Relaxed structures from a DFT study of a 5-layer stack of WS2 in AbA BcB CaC BcB CbC stacking; sites lettered from the bottom, anions in capitals

They can include metastable forms, forms that only their symmetry keeps from distorting, and reference structures, such as a clean host or a free molecule. Many lattices were held, and may come from another functional.

A free-standing sheet (10 S and 5 W atoms), relaxed in r2SCAN+rVV10:
15
Lattice="2.7482 -1.5867 0 2.7482 1.5867 0 0 0 43" pbc="T T F"
S 0 0 7.426
W 1.832 0 8.99
S 0 0 10.556
S 1.832 0 13.685
W 3.664 0 15.249
S 1.832 0 16.814
S 3.664 0 19.933
W 0 0 21.498
S 3.664 0 23.062
S 1.832 0 26.182
W 3.664 0 27.747
S 1.832 0 29.312
S 3.664 0 32.45
W 1.832 0 34.015
S 3.664 0 35.58

A free-standing sheet (10 S and 5 W atoms), relaxed in rev-vdW-DF2:
15
Lattice="2.7455 -1.5851 0 2.7455 1.5851 0 0 0 43" pbc="T T F"
S 0 0 7.502
W 1.83 0 9.08
S 0 0 10.66
S 1.83 0 13.711
W 3.661 0 15.29
S 1.83 0 16.87
S 3.661 0 19.919
W 0 0 21.498
S 3.661 0 23.078
S 1.83 0 26.128
W 3.661 0 27.707
S 1.83 0 29.287
S 3.661 0 32.344
W 1.83 0 33.924
S 3.661 0 35.502

A free-standing sheet (10 S and 5 W atoms), relaxed in optB86b-vdW:
15
Lattice="2.7439 -1.5842 0 2.7439 1.5842 0 0 0 43" pbc="T T F"
S 0 0 7.466
W 1.829 0 9.045
S 0 0 10.625
S 1.829 0 13.692
W 3.659 0 15.272
S 1.829 0 16.852
S 3.659 0 19.918
W 0 0 21.497
S 3.659 0 23.077
S 1.829 0 26.144
W 3.659 0 27.724
S 1.829 0 29.304
S 3.659 0 32.381
W 1.829 0 33.962
S 3.659 0 35.541

A free-standing sheet (10 S and 5 W atoms), relaxed in LDA:
15
Lattice="2.7114 -1.5654 0 2.7114 1.5654 0 0 0 43" pbc="T T F"
S 0 0 7.791
W 1.808 0 9.355
S 0 0 10.922
S 1.808 0 13.858
W 3.615 0 15.424
S 1.808 0 16.99
S 3.615 0 19.931
W 0 0 21.497
S 3.615 0 23.062
S 1.808 0 26.004
W 3.615 0 27.571
S 1.808 0 29.137
S 3.615 0 32.086
W 1.808 0 33.653
S 3.615 0 35.218
